Relaxed structures: amorphous C71B29 at 2.231 g/cm³

A learned potential made each cell by melting and quenching, and DFT then relaxed it at 0 K.

A cell of the glass, at a fixed density (B28C69), relaxed in r2SCAN+rVV10:
97
Lattice="9.4434 0 0 0 9.4434 0 0 0 9.4434" pbc="T T T"
C 2.217 4.981 0.058
C 5.995 7.839 0.079
C 5.105 0.672 0.164
C 3.584 4.817 0.367
B 1.311 3.86 0.488
C 6.902 5.609 0.508
C 4.368 6.11 0.521
C 2.137 7.675 0.542
C 1.917 2.32 0.635
C 4.309 3.58 0.668
C 7.123 8.409 0.735
C 8.142 6.227 0.757
C 8.315 7.657 0.805
C 9.12 3.342 0.993
C 6.843 4.241 1.086
B 3.317 2.479 1.231
C 5.788 0.978 1.414
C 6.968 0.152 1.533
C 9.41 8.174 1.473
C 8.906 5.46 1.623
B 0.848 2.629 1.706
C 5.476 3.765 1.703
C 1.256 7.448 1.795
C 8.199 4.173 1.883
C 4.678 6.124 2.145
B 5.54 2.266 2.413
B 0.635 6.068 2.388
C 9.211 9.228 2.365
C 7.98 0.445 2.49
B 4.382 0.669 2.507
C 3.662 1.962 2.643
C 5.163 4.923 2.632
C 1.664 8.179 3.064
C 1.109 2.759 3.21
B 4.828 7.25 3.244
C 0.843 9.242 3.336
C 8.246 3.861 3.368
C 4.571 8.828 3.352
B 2.576 2.509 3.684
B 7.67 1.187 3.777
C 6.37 2.171 3.799
C 9.38 3.142 3.941
C 0.74 5.778 3.886
B 5.718 4.532 4.046
C 2.46 7.523 4.116
C 6.981 3.574 4.163
B 8.979 5.021 4.416
B 5.588 9.349 4.395
B 3.427 8.646 4.497
B 0.686 0.569 4.647
C 1.897 6.348 4.562
C 5.672 6.929 4.64
C 5.7 1.378 4.881
C 8.617 0.965 5.034
C 6.381 8.167 4.956
C 3.015 2.869 5.232
B 8.837 2.607 5.447
B 3.944 1.656 5.499
B 3.509 4.35 5.461
C 5.055 4.572 5.514
C 5.856 5.853 5.524
C 7.458 3.5 5.603
C 3.21 0.244 5.679
C 2.345 5.439 5.672
C 7.535 8.202 5.691
C 1.693 0.741 5.846
C 8.175 4.827 5.912
C 8.478 9.251 5.883
B 1.75 2.35 5.962
C 5.512 1.884 6.187
B 6.045 3.388 6.416
B 0.14 4.49 6.517
C 7.039 5.85 6.545
B 7.988 7.002 6.469
C 0.515 2.982 6.608
C 1.332 5.529 6.641
C 0.044 8.741 6.863
C 1.126 0.176 7.07
B 4.011 9.216 7.061
C 9.357 7.357 7.173
C 4.945 1.032 7.253
C 1.026 6.55 7.592
C 6.011 3.914 7.932
B 6.306 5.421 7.932
B 0.291 2.651 8.102
C 1.632 0.546 8.351
C 3.828 8.364 8.447
C 4.939 1.602 8.541
C 1.425 1.831 8.813
B 5.085 3.115 8.81
B 1.993 6.431 8.849
B 7.213 3.756 9.002
C 8.682 3.253 9.07
B 2.354 8.874 9.112
C 3.381 7.076 9.25
C 5.001 8.745 9.239
C 5.803 6.333 9.279

A cell of the glass, at a fixed density (B30C73), relaxed in r2SCAN+rVV10:
103
Lattice="9.6333 0 0 0 9.6333 0 0 0 9.6333" pbc="T T T"
B 4.671 6.69 0.039
C 0.33 5.087 0.096
C 7.082 1.375 0.188
C 0.905 3.712 0.192
C 5.556 5.243 0.189
C 7.66 2.723 0.419
B 2.376 3.28 0.396
C 3.044 6.43 0.403
C 5.463 7.991 0.395
C 6.969 5.349 0.512
C 2.454 7.705 0.694
C 5.672 1.007 0.769
C 2.93 1.872 0.76
B 4.431 4.368 1.023
C 7.884 6.261 0.957
B 9.442 2.897 1.142
C 7.838 7.817 1.138
B 4.484 2.028 1.222
C 9.257 5.556 1.292
B 0.355 9.517 1.377
C 3.473 5.583 1.494
B 1.796 1.079 1.602
B 6.385 8.111 1.643
C 0.289 1.557 1.831
B 7.549 3.473 1.783
C 9.068 8.365 2.026
C 8.988 4.201 2.092
C 2.435 8.131 2.07
C 5.894 0.632 2.241
C 4.82 3.222 2.244
B 9.472 6.821 2.191
C 1.85 9.395 2.41
C 6.377 3.302 2.831
C 5.985 9.009 2.81
C 3.263 5.982 2.857
B 5.749 1.86 3.151
C 2.785 7.26 3.173
B 9.595 1.595 3.345
C 9.425 4.12 3.465
C 8.933 8.747 3.506
C 9.197 6.494 3.635
B 4.031 3.621 3.652
C 6.371 4.24 3.933
B 1.445 9.576 3.899
C 3.612 5.044 3.956
C 9.575 2.901 4.138
B 5.214 5.22 4.118
C 9.369 0.29 4.214
C 9.487 5.307 4.239
C 5.723 8.81 4.226
C 8.898 7.633 4.348
C 4.924 1.533 4.44
C 6.171 6.28 4.507
B 2.645 7.679 4.73
C 4.925 0.216 4.848
C 4.104 2.619 4.882
C 5.945 7.622 4.928
B 6.86 5.048 5.15
C 2.208 9.144 5.167
B 3.402 5.348 5.494
C 0.064 2.892 5.556
C 9.57 5.301 5.646
C 9.192 0.329 5.734
C 8.972 7.657 5.739
B 3.671 9.529 5.664
C 2.982 6.745 5.926
C 3.619 2.856 6.222
C 0.018 4.088 6.277
B 0.099 1.609 6.352
C 9.302 6.486 6.397
B 5.846 7.387 6.463
C 8.951 8.827 6.531
C 3.597 4.233 6.596
C 6.988 4.995 6.739
B 1.725 9.316 6.688
C 3.855 0.322 7.124
C 1.605 1.169 7.223
C 6.033 5.974 7.181
C 2.821 7.06 7.319
B 3.173 1.754 7.353
C 5.667 8.386 7.636
C 9.257 4.141 7.678
C 7.698 4.311 7.763
C 9.379 6.656 7.8
C 2.117 8.206 7.765
C 0.504 1.603 8.012
C 3.741 4.616 7.989
C 4.706 9.334 8.032
B 8.969 8.182 8.16
B 5.103 5.582 8.347
C 9.621 5.444 8.428
B 3.372 6.133 8.462
B 0.323 3.031 8.569
B 9.358 0.538 8.82
C 3.342 2.296 8.905
C 6.386 8.125 8.855
C 3.637 3.647 9.078
C 1.825 8.421 9.191
C 7.766 8.473 9.242
C 7.896 0.399 9.314
B 7.362 4.04 9.279
C 0.686 9.156 9.495
B 5.076 9.457 9.545

A cell of the glass, at a fixed density (B30C73), relaxed in r2SCAN+rVV10:
103
Lattice="9.6333 0 0 0 9.6333 0 0 0 9.6333" pbc="T T T"
B 4.722 6.268 0.337
B 2.578 8.687 0.474
C 8.531 1.221 0.62
C 7.39 2.362 0.618
C 2.315 0.563 0.705
C 1.064 8.098 0.691
C 2.724 3.436 0.866
B 7.468 6.294 1.008
C 7.103 8.695 1.038
C 5.024 2.791 1.105
B 1.784 5.747 1.171
B 0.177 1.875 1.415
C 6.19 2.068 1.544
B 8.172 3.63 1.484
C 8.268 9.523 1.534
C 2.706 4.652 1.597
C 5.207 7.11 1.56
B 0.177 8.96 1.634
C 1.378 0.943 1.725
C 3.741 2.692 1.659
C 7.887 5.099 1.818
B 2.05 7.31 1.758
C 6.682 7.457 1.802
C 9.426 3.101 2.187
C 6.257 1.223 2.643
B 7.654 0.633 2.829
B 3.652 4.265 2.794
B 4.477 7.596 2.824
C 3.002 7.899 2.774
C 1.051 0.046 2.878
C 8.447 5.583 3.04
B 3.214 2.382 3.09
C 0.518 3.786 3.206
C 6.834 7.434 3.321
B 2.212 8.872 3.647
B 5.226 0.848 3.742
C 9.598 5.017 3.677
B 1.947 3.384 3.84
C 7.792 6.618 3.868
C 0.222 0.564 3.991
C 4.589 4.295 4.003
C 8.511 0.945 4.069
C 5.533 7.852 4.068
C 4.021 1.687 4.233
B 4.941 2.932 4.729
C 5.409 9.247 4.691
B 0.664 5.866 4.76
B 5.08 5.328 4.991
C 5.421 6.803 5.152
C 2.186 9.358 5.211
C 0.821 0.357 5.273
C 2.318 3.971 5.307
B 3.241 0.97 5.401
B 8.375 6.46 5.378
B 9.143 8.609 5.372
C 8.082 1.188 5.488
C 0.157 7.218 5.467
C 1.793 5.243 5.604
C 7.997 9.426 6.007
C 5.292 9.49 6.041
C 5.911 3.174 6.093
B 7.46 2.471 6.347
B 9.424 0.704 6.366
C 5.811 7.036 6.438
B 3.201 3.358 6.542
C 5.435 4.622 6.499
B 2.16 8.516 6.601
B 5.056 1.303 6.779
C 3.378 1.721 6.822
C 7.948 5.818 6.786
B 2.16 6.151 6.778
C 0.972 7.39 6.809
C 8.671 3.307 7.075
C 4.084 4.632 7.132
C 6.37 5.724 7.083
C 5.832 8.422 7.051
C 7.225 9.038 7.191
C 8.873 4.646 7.3
C 6.221 2.169 7.366
C 3.432 5.878 7.662
C 0.124 2.552 7.836
C 2.939 9.049 7.807
C 9.452 1.128 7.868
C 8.385 6.744 7.947
C 2.95 0.885 7.971
C 0.041 7.275 7.999
C 1.067 3.34 8.503
B 0.441 4.752 8.452
C 7.5 9.451 8.479
C 6.439 5.66 8.579
B 5.251 8.47 8.629
C 3.8 6.731 8.742
C 8.625 0.657 8.849
B 6.467 2.697 8.876
C 3.556 8.211 8.889
C 7.532 6.34 9.074
C 2.502 1.415 9.23
C 0.599 7.107 9.344
C 2.079 2.822 9.398
C 6.518 8.953 9.435
C 5.474 4.988 9.465
C 5.445 3.634 9.59
C 0.836 5.772 9.575
